Relaxed structures from a DFT study of Al on Hf's site next to N on O's site in HfO2 (P21/c); at a 3-fold site of O

They can include metastable forms, forms that only their symmetry keeps from distorting, and reference structures, such as a clean host or a free molecule. Many lattices were held, and may come from another functional. Learned potentials proposed many of the starting structures, and made any amorphous part.

A supercell with the defect (1 Al, 31 Hf, 1 N and 63 O atoms, charge +3, net moment 1 μB), relaxed in r2SCAN:
96
Lattice="1.7293 0 -10.4475 9.3624 0 5.2101 -5.1136 -10.3633 0.0068" pbc="T T T"
O -1.192 -8.755 -9.493
Hf 0.346 -2.467 -9.384
Al -3.392 -10.324 -9.051
N -1.639 -9.647 -8.652
O -0.757 -6.082 -8.614
O 1.068 -9.008 -7.932
O 1.047 -3.829 -7.931
O 1.598 -6.477 -7.716
O 1.543 -1.28 -7.75
O -1.498 -9.277 -7.34
O 3.379 -4.287 -7.017
Hf 5.088 -5.391 -6.759
Hf -0.025 -5.396 -6.729
Hf 5.212 -0.167 -6.619
Hf 2.229 -7.96 -6.296
Hf 7.28 -2.857 -6.347
Hf 2.186 -2.769 -6.324
O 3.952 -6.923 -6.051
O 3.894 -1.59 -6.102
O -1.234 -6.88 -5.993
O 5.708 -3.933 -5.354
O 0.669 -9.102 -5.299
O 5.705 -9.138 -5.282
O 0.625 -3.915 -5.326
O 6.251 -6.473 -5.107
O 1.101 -6.436 -5.109
O 1.104 -1.25 -5.103
O 6.262 -1.253 -5.14
O -2.083 -8.799 -4.581
O 2.928 -8.588 -4.386
O 7.991 -3.47 -4.448
O 2.936 -3.425 -4.448
Hf -0.444 -7.567 -4.135
Hf 4.644 -7.523 -4.123
Hf -0.464 -2.402 -4.132
Hf 4.658 -2.383 -4.146
Hf -3.348 -10.157 -3.679
Hf 1.803 -10.143 -3.673
Hf 6.866 -4.999 -3.699
Hf 1.737 -4.928 -3.699
O 8.723 -0.763 -3.514
O -1.665 -6.152 -3.352
O 3.471 -5.998 -3.437
O 3.457 -0.924 -3.365
O 0.202 -9.029 -2.719
O 5.284 -9.043 -2.694
O 0.158 -3.858 -2.706
O 5.305 -3.84 -2.739
O 0.688 -6.508 -2.498
O 5.77 -6.512 -2.515
O 0.661 -1.34 -2.494
O 5.817 -1.333 -2.541
O 2.487 -9.536 -1.77
O -2.589 -9.431 -1.83
O 7.619 -4.331 -1.831
O 2.501 -4.237 -1.78
Hf 4.184 -5.392 -1.56
Hf -0.891 -5.435 -1.5
Hf 4.236 -0.199 -1.538
Hf 9.331 -0.212 -1.472
Hf 1.331 -7.985 -1.103
Hf 6.386 -7.927 -1.069
Hf 1.294 -2.753 -1.059
Hf 6.474 -2.808 -1.135
O 8.192 -1.77 -0.862
O 3.063 -6.922 -0.83
O -2.091 -6.953 -0.706
O 2.97 -1.573 -0.651
O -0.244 -9.097 -0.099
O 4.867 -9.091 -0.086
O -0.229 -3.923 -0.094
O 4.864 -3.937 -0.132
O 5.378 -6.456 0.092
O 0.286 -6.409 0.112
O 5.392 -1.272 0.06
O 0.101 -1.245 0.117
O 2.042 -8.608 0.833
O 7.173 -3.488 0.79
O 2.04 -3.309 0.896
Hf 3.899 -2.526 0.96
Hf 3.773 -7.559 1.089
Hf -1.18 -7.477 1.135
Hf 0.886 -10.135 1.489
Hf 6.053 -5.013 1.533
Hf 0.924 -4.915 1.547
O 2.65 -5.985 1.767
O 7.699 -0.876 1.756
O 4.414 -9.046 2.515
O 4.482 -3.888 2.479
O 4.632 -1.319 2.587
O 4.926 -6.563 2.72
O 1.573 -9.555 3.436
O 6.743 -4.372 3.433
Hf 8.421 -0.242 3.65
Hf 5.529 -7.995 4.109
O 7.242 -1.786 4.329

A supercell with the defect (1 Al, 31 Hf, 1 N and 63 O atoms, charge +3, net moment 1 μB), relaxed in HSE06:
96
Lattice="1.7293 0 -10.4475 9.3624 0 5.2101 -5.1136 -10.3633 0.0068" pbc="T T T"
O -1.186 -8.759 -9.493
Hf 0.341 -2.466 -9.387
Al -3.384 -10.321 -9.051
N -1.647 -9.624 -8.652
O -0.764 -6.093 -8.598
O 1.081 -9.01 -7.936
O 1.057 -3.829 -7.938
O 1.586 -6.476 -7.709
O 1.535 -1.277 -7.745
O -1.489 -9.273 -7.358
O 3.389 -4.27 -7.034
Hf 5.082 -5.392 -6.76
Hf -0.031 -5.397 -6.729
Hf 5.21 -0.172 -6.612
Hf 2.233 -7.962 -6.295
Hf 7.285 -2.865 -6.346
Hf 2.189 -2.77 -6.323
O 3.885 -1.578 -6.086
O -1.246 -6.867 -5.978
O 3.937 -6.903 -6.03
O 5.717 -3.931 -5.363
O 0.677 -9.101 -5.304
O 5.713 -9.135 -5.287
O 0.635 -3.914 -5.334
O 6.24 -6.476 -5.102
O 1.088 -6.439 -5.102
O 1.093 -1.251 -5.098
O 6.25 -1.254 -5.135
O -2.08 -8.807 -4.591
O 8.006 -3.496 -4.473
O 2.944 -3.438 -4.463
O 2.939 -8.608 -4.404
Hf -0.449 -7.569 -4.134
Hf 4.64 -7.525 -4.124
Hf -0.469 -2.402 -4.133
Hf 4.652 -2.384 -4.145
Hf -3.345 -10.158 -3.679
Hf 1.804 -10.142 -3.67
Hf 6.87 -5.001 -3.7
Hf 1.739 -4.929 -3.702
O 8.7 -0.79 -3.49
O 3.458 -6.016 -3.421
O 3.449 -0.934 -3.352
O -1.672 -6.167 -3.335
O 0.209 -9.031 -2.723
O 5.28 -9.045 -2.697
O 0.169 -3.861 -2.715
O 5.315 -3.843 -2.749
O 0.678 -6.509 -2.49
O 5.759 -6.511 -2.509
O 0.651 -1.34 -2.487
O 5.805 -1.332 -2.536
O 7.631 -4.314 -1.851
O 2.496 -9.52 -1.785
O -2.584 -9.423 -1.84
O 2.509 -4.226 -1.8
Hf 4.177 -5.393 -1.563
Hf -0.892 -5.437 -1.499
Hf 4.23 -0.2 -1.537
Hf 9.327 -0.212 -1.474
Hf 1.335 -7.986 -1.102
Hf 6.384 -7.923 -1.063
Hf 1.301 -2.757 -1.063
Hf 6.479 -2.808 -1.138
O 3.053 -6.905 -0.811
O 8.18 -1.755 -0.843
O -2.097 -6.944 -0.693
O 2.968 -1.57 -0.641
O -0.233 -9.097 -0.104
O 4.875 -9.09 -0.091
O -0.219 -3.92 -0.102
O 4.873 -3.936 -0.143
O 5.371 -6.461 0.099
O 0.275 -6.41 0.121
O 5.386 -1.276 0.064
O 0.089 -1.247 0.123
O 2.054 -8.626 0.815
O 7.184 -3.506 0.77
O 2.056 -3.333 0.872
Hf 3.905 -2.534 0.953
Hf 3.769 -7.56 1.089
Hf -1.184 -7.475 1.139
Hf 0.889 -10.133 1.488
Hf 6.063 -5.015 1.532
Hf 0.926 -4.913 1.548
O 2.636 -6.005 1.787
O 7.686 -0.895 1.775
O 4.425 -9.048 2.511
O 4.498 -3.893 2.47
O 4.608 -1.321 2.587
O 4.916 -6.563 2.728
O 1.589 -9.535 3.418
O 6.757 -4.358 3.413
Hf 8.416 -0.245 3.649
Hf 5.532 -7.993 4.107
O 7.227 -1.769 4.347

A supercell with the defect (1 Al, 31 Hf, 1 N and 63 O atoms, charge +3, net moment 1 μB), relaxed in PBEsol:
96
Lattice="1.7293 0 -10.4475 9.3624 0 5.2101 -5.1136 -10.3633 0.0068" pbc="T T T"
O -1.19 -8.754 -9.491
Hf 0.349 -2.464 -9.384
Al -3.397 -10.322 -9.05
N -1.638 -9.642 -8.643
O -0.758 -6.079 -8.615
O 1.066 -9.009 -7.931
O 1.049 -3.832 -7.929
O 1.598 -6.479 -7.715
O 1.54 -1.29 -7.746
O -1.497 -9.272 -7.335
O 3.384 -4.286 -7.018
Hf 5.091 -5.396 -6.758
Hf -0.023 -5.401 -6.729
Hf 5.214 -0.173 -6.622
Hf 2.227 -7.965 -6.296
Hf 7.278 -2.859 -6.349
Hf 2.185 -2.776 -6.322
O 3.895 -1.593 -6.099
O -1.236 -6.878 -5.992
O 3.947 -6.921 -6.047
O 5.71 -3.933 -5.352
O 0.669 -9.104 -5.296
O 5.704 -9.134 -5.288
O 0.626 -3.915 -5.325
O 6.25 -6.471 -5.11
O 1.1 -6.436 -5.11
O 6.265 -1.251 -5.139
O 1.105 -1.25 -5.103
O -2.085 -8.791 -4.576
O 2.929 -8.586 -4.388
O 7.992 -3.466 -4.448
O 2.938 -3.425 -4.446
Hf -0.442 -7.561 -4.134
Hf 4.646 -7.517 -4.123
Hf -0.461 -2.396 -4.132
Hf 4.661 -2.377 -4.147
Hf -3.35 -10.152 -3.679
Hf 1.802 -10.138 -3.675
Hf 6.863 -4.993 -3.7
Hf 1.734 -4.924 -3.699
O 8.735 -0.749 -3.519
O -1.667 -6.15 -3.35
O 3.467 -5.999 -3.436
O 3.459 -0.918 -3.37
O 0.203 -9.028 -2.717
O 5.283 -9.033 -2.685
O 0.158 -3.857 -2.703
O 5.306 -3.838 -2.737
O 0.686 -6.51 -2.5
O 5.771 -6.508 -2.516
O 0.66 -1.342 -2.499
O 5.817 -1.333 -2.543
O 2.488 -9.539 -1.771
O -2.589 -9.437 -1.826
O 7.622 -4.33 -1.832
O 2.502 -4.241 -1.784
Hf 4.184 -5.397 -1.56
Hf -0.891 -5.441 -1.498
Hf 4.238 -0.205 -1.54
Hf 9.333 -0.215 -1.471
Hf 1.328 -7.991 -1.104
Hf 6.381 -7.927 -1.065
Hf 1.291 -2.762 -1.064
Hf 6.472 -2.812 -1.136
O 8.19 -1.77 -0.861
O 3.061 -6.924 -0.829
O -2.093 -6.955 -0.706
O 2.973 -1.585 -0.662
O -0.246 -9.098 -0.098
O 4.868 -9.093 -0.083
O -0.231 -3.925 -0.092
O 4.867 -3.939 -0.131
O 5.375 -6.453 0.09
O 0.287 -6.408 0.11
O 5.39 -1.27 0.058
O 0.106 -1.25 0.109
O 2.043 -8.609 0.829
O 7.174 -3.485 0.788
O 2.043 -3.314 0.889
Hf 3.902 -2.526 0.956
Hf 3.773 -7.555 1.089
Hf -1.179 -7.474 1.136
Hf 0.884 -10.132 1.489
Hf 6.052 -5.006 1.533
Hf 0.922 -4.911 1.547
O 2.645 -5.99 1.771
O 7.697 -0.877 1.756
O 4.415 -9.046 2.514
O 4.48 -3.89 2.479
O 4.639 -1.325 2.588
O 4.925 -6.565 2.718
O 1.575 -9.554 3.432
O 6.743 -4.372 3.432
Hf 8.422 -0.247 3.648
Hf 5.524 -8.001 4.109
O 7.242 -1.786 4.332

A supercell with the defect (1 Al, 31 Hf, 1 N and 63 O atoms, charge +3, net moment 1 μB), relaxed in RPBE:
96
Lattice="1.7293 0 -10.4475 9.3624 0 5.2101 -5.1136 -10.3633 0.0068" pbc="T T T"
O -1.197 -8.779 -9.497
Hf 0.356 -2.471 -9.381
Al -3.429 -10.326 -9.049
N -1.641 -9.688 -8.659
O -0.744 -6.06 -8.643
O 1.051 -9.004 -7.929
O 1.033 -3.831 -7.92
O 1.616 -6.48 -7.725
O 1.559 -1.291 -7.745
O -1.517 -9.308 -7.337
O 3.362 -4.322 -6.982
Hf 5.096 -5.391 -6.757
Hf -0.019 -5.397 -6.729
Hf 5.211 -0.167 -6.628
Hf 2.227 -7.959 -6.297
Hf 2.188 -2.772 -6.321
Hf 7.275 -2.846 -6.348
O 3.98 -6.962 -6.09
O 3.911 -1.613 -6.124
O -1.21 -6.91 -6.024
O 0.662 -9.107 -5.291
O 5.684 -9.134 -5.279
O 0.612 -3.919 -5.315
O 5.698 -3.938 -5.342
O 6.267 -6.469 -5.112
O 1.117 -6.43 -5.117
O 1.12 -1.248 -5.106
O 6.285 -1.249 -5.146
O -2.082 -8.795 -4.573
O 2.923 -3.402 -4.418
O 7.962 -3.413 -4.4
O 2.901 -8.539 -4.348
Hf -0.437 -7.566 -4.137
Hf 4.648 -7.517 -4.121
Hf -0.459 -2.4 -4.13
Hf 4.666 -2.381 -4.147
Hf -3.349 -10.155 -3.677
Hf 1.814 -10.142 -3.679
Hf 6.864 -4.994 -3.696
Hf 1.734 -4.925 -3.693
O 8.794 -0.69 -3.576
O 3.493 -5.962 -3.466
O -1.654 -6.13 -3.378
O 3.47 -0.911 -3.383
O 0.199 -9.027 -2.716
O 5.28 -9.026 -2.677
O 0.141 -3.853 -2.693
O 5.291 -3.832 -2.723
O 5.838 -1.334 -2.55
O 0.702 -6.51 -2.505
O 5.786 -6.508 -2.521
O 0.674 -1.341 -2.502
O -2.591 -9.439 -1.822
O 7.596 -4.367 -1.792
O 2.471 -9.575 -1.739
O 2.484 -4.258 -1.741
Hf 4.188 -5.389 -1.555
Hf -0.893 -5.437 -1.5
Hf 4.244 -0.2 -1.543
Hf 9.34 -0.211 -1.465
Hf 1.331 -7.987 -1.105
Hf 6.389 -7.93 -1.073
Hf 6.47 -2.808 -1.13
Hf 1.285 -2.746 -1.053
O 3.087 -6.958 -0.864
O 8.219 -1.805 -0.905
O -2.082 -6.972 -0.726
O 2.968 -1.574 -0.663
O -0.256 -9.101 -0.096
O 4.858 -9.094 -0.074
O -0.243 -3.93 -0.083
O 4.845 -3.937 -0.117
O 0.301 -6.407 0.103
O 5.393 -6.448 0.085
O 5.399 -1.268 0.054
O 0.121 -1.241 0.106
O 7.153 -3.453 0.825
O 2.017 -8.57 0.87
O 2.002 -3.25 0.95
Hf 3.881 -2.513 0.969
Hf 3.775 -7.557 1.088
Hf -1.178 -7.48 1.128
Hf 0.882 -10.137 1.49
Hf 6.042 -5.006 1.536
Hf 0.926 -4.914 1.548
O 2.68 -5.941 1.725
O 7.725 -0.837 1.718
O 4.399 -9.044 2.523
O 4.463 -3.877 2.492
O 4.649 -1.317 2.582
O 4.938 -6.567 2.71
O 1.538 -9.602 3.476
O 6.714 -4.404 3.472
Hf 8.42 -0.241 3.651
Hf 5.522 -8.002 4.11
O 7.275 -1.829 4.288
